Relaxed structures: P42/mnm SnO2(100) on P31c Si3N4(10-10)

3 cells of SnO2(100) on 1 of Si3N4(10-10), with [01-1] along [0001]; the film is strained by −0.2% and −4.7% in the plane and +3.2% along its normal. The learned potential PET-MAD placed the film on the substrate, for up to three pairs of terminations. DFT then relaxed up to 6 Å on each side of the interface, with the rest of the substrate held and the rest of the film rigid, and the same atoms of each slab alone.

The interface (48 N, 48 O, 36 Si and 24 Sn atoms), relaxed in r2SCAN+rVV10:
156
Lattice="5.6136 0 0 0 7.7442 0 0 0 53.76" pbc="T T F"
N 0.843 6.242 7.029
N 1.518 1.291 7.212
N 2.784 3.973 7.61
Si 0.678 0.008 7.72
Si 1.839 5.329 7.912
Si 1.753 2.566 8.221
Si 4.159 3.574 8.879
N 0.137 2.799 9.117
N 5.445 0 9.262
N 3.015 2.407 9.419
N 1.544 5.553 9.585
N 4.273 5.07 9.784
Si 5.596 6.179 10.039
Si 5.58 1.431 10.307
Si 2.796 5.232 10.702
Si 2.785 2.238 11.069
N 1.443 1.181 11.281
N 4.348 1.651 11.568
N 2.494 3.848 11.673
N 0.181 6.541 11.727
N 2.994 6.516 11.822
Si 1.587 7.454 12.183
Si 4.447 6.429 12.769
Si 4.447 1.629 13.312
Si 2.806 4.094 13.341
N 4.337 4.9 13.585
N 1.644 0 13.89
N 4.45 0 13.89
N 0.218 2.452 13.911
N 3.025 2.452 13.869
N 1.53 4.9 14.195
Si 5.612 4.094 14.44
Si 1.64 1.629 14.468
Si 1.64 6.429 15.011
Si 4.447 7.431 15.59
N 0.218 6.5 16.003
N 3.025 6.536 16.024
N 5.298 3.872 16.126
N 1.53 1.687 16.201
N 4.337 1.158 16.506
Si 5.612 2.301 16.777
Si 5.612 5.221 17.161
Si 2.806 1.349 17.326
Si 2.806 6.173 17.71
N 1.53 5.03 17.981
N 4.337 5.559 18.286
N 2.491 0 18.361
N 3.025 2.628 18.484
N 0.218 2.664 18.463
Si 1.64 3.558 18.897
Si 4.447 2.557 19.475
Si 2.806 0.222 20.047
Si 4.447 5.501 20.019
N 4.337 1.028 20.292
N 1.644 3.872 20.597
N 4.45 3.872 20.597
N 0.218 6.324 20.618
N 3.025 6.324 20.576
N 1.53 1.028 20.902
Si 5.612 0.222 21.146
Si 1.64 5.501 21.175
Si 1.644 2.557 21.721
Si 4.449 3.555 22.301
N 0.227 2.634 22.719
N 3.026 2.653 22.738
N 5.311 0.015 22.846
N 1.527 5.557 22.89
N 4.341 5.041 23.198
Si 0.01 6.178 23.473
Si 0.004 1.368 23.894
Si 2.806 5.248 24.005
Si 2.797 2.318 24.436
N 1.511 1.176 24.764
N 4.352 1.768 25.01
N 2.502 3.908 25.041
N 3.022 6.554 25.114
N 0.242 6.49 25.17
Si 1.639 7.423 25.67
Si 4.436 6.484 26.104
Si 4.347 1.658 26.747
Si 2.63 4.1 26.74
N 4.474 0.034 27.188
N 4.008 5.141 27.218
N 2.96 2.507 27.273
O 1.735 7.621 27.325
O 1.375 4.839 27.412
O 5.609 2.427 27.498
Sn 1.609 1.61 28.531
Sn 5.442 4.253 28.538
Sn 3.45 6.774 28.651
O 5.068 5.945 29.602
O 3.087 0.748 29.658
O 1.253 3.292 29.666
O 0.359 0.768 29.939
O 4.134 3.404 29.959
O 2.242 5.933 30.003
Sn 4.406 1.634 30.968
Sn 2.511 4.161 31.009
Sn 0.638 6.781 31.02
O 2.778 2.396 31.978
O 0.885 4.988 31.972
O 4.607 7.581 31.951
O 5.561 2.4 32.471
O 3.679 4.982 32.477
O 1.798 7.56 32.49
Sn 1.593 1.618 33.439
Sn 5.335 4.199 33.439
Sn 3.464 6.781 33.439
O 3.25 0.832 34.393
O 1.379 3.414 34.393
O 5.121 5.995 34.393
O 0.442 0.832 34.938
O 4.184 3.413 34.938
O 2.313 5.994 34.938
Sn 4.4 1.619 35.891
Sn 2.529 4.2 35.891
Sn 0.657 6.781 35.891
O 2.74 2.401 36.842
O 0.869 4.982 36.842
O 4.612 7.564 36.842
O 5.548 2.402 37.393
O 3.677 4.983 37.393
O 1.806 7.564 37.393
Sn 1.593 1.618 38.344
Sn 5.335 4.199 38.344
Sn 3.464 6.781 38.344
O 3.25 0.832 39.298
O 1.379 3.414 39.298
O 5.121 5.995 39.298
O 0.442 0.832 39.843
O 4.184 3.413 39.843
O 2.313 5.994 39.843
Sn 4.4 1.619 40.796
Sn 2.529 4.2 40.796
Sn 0.657 6.781 40.796
O 2.709 2.373 41.701
O 0.838 4.954 41.701
O 4.58 7.535 41.701
O 5.514 2.37 42.343
O 3.643 4.951 42.343
O 1.772 7.533 42.343
Sn 1.602 1.623 43.244
Sn 5.344 4.205 43.244
Sn 3.473 6.786 43.244
O 3.34 0.902 44.106
O 1.468 3.484 44.106
O 5.211 6.065 44.106
O 0.586 0.932 44.87
O 4.328 3.514 44.87
O 2.457 6.095 44.87
Sn 4.359 1.585 45.717
Sn 2.488 4.167 45.717
Sn 0.617 6.748 45.717
O 2.915 2.511 46.743
O 1.044 5.092 46.743
O 4.787 7.674 46.743

The strained slab of P42/mnm SnO2(100) alone (48 O and 24 Sn atoms), relaxed in r2SCAN+rVV10:
72
Lattice="5.6136 0 0 0 7.7442 0 0 0 33.6" pbc="T T F"
O 0.093 2.51 7.182
O 3.836 5.091 7.182
O 1.965 7.673 7.182
Sn 1.547 1.589 8.202
Sn 5.29 4.171 8.202
Sn 3.418 6.752 8.202
O 3.396 0.939 9.046
O 1.525 3.52 9.046
O 5.267 6.102 9.046
O 0.537 0.907 9.812
O 4.279 3.489 9.812
O 2.408 6.07 9.812
Sn 4.409 1.625 10.673
Sn 2.538 4.207 10.673
Sn 0.666 6.788 10.673
O 2.708 2.373 11.577
O 0.837 4.955 11.577
O 4.579 7.536 11.577
O 5.514 2.374 12.214
O 3.643 4.956 12.214
O 1.772 7.537 12.214
Sn 1.593 1.621 13.12
Sn 5.336 4.202 13.12
Sn 3.465 6.784 13.12
O 3.251 0.836 14.074
O 1.379 3.417 14.074
O 5.122 5.998 14.074
O 0.442 0.835 14.618
O 4.185 3.416 14.618
O 2.314 5.997 14.618
Sn 4.401 1.622 15.572
Sn 2.53 4.203 15.572
Sn 0.658 6.784 15.572
O 2.741 2.404 16.523
O 0.87 4.985 16.523
O 4.612 7.567 16.523
O 5.549 2.405 17.073
O 3.678 4.986 17.073
O 1.807 7.567 17.073
Sn 1.593 1.621 18.025
Sn 5.336 4.202 18.025
Sn 3.465 6.784 18.025
O 3.251 0.836 18.979
O 1.379 3.417 18.979
O 5.122 5.998 18.979
O 0.442 0.835 19.523
O 4.185 3.416 19.523
O 2.314 5.997 19.523
Sn 4.401 1.622 20.477
Sn 2.53 4.203 20.477
Sn 0.658 6.784 20.477
O 2.71 2.376 21.382
O 0.839 4.957 21.382
O 4.581 7.538 21.382
O 5.515 2.373 22.023
O 3.644 4.955 22.023
O 1.773 7.536 22.023
Sn 1.603 1.626 22.925
Sn 5.345 4.208 22.925
Sn 3.474 6.789 22.925
O 3.341 0.906 23.787
O 1.469 3.487 23.787
O 5.212 6.068 23.787
O 0.587 0.936 24.551
O 4.329 3.517 24.551
O 2.458 6.098 24.551
Sn 4.36 1.588 25.398
Sn 2.489 4.17 25.398
Sn 0.618 6.751 25.398
O 2.916 2.514 26.424
O 1.045 5.095 26.424
O 4.787 7.677 26.424
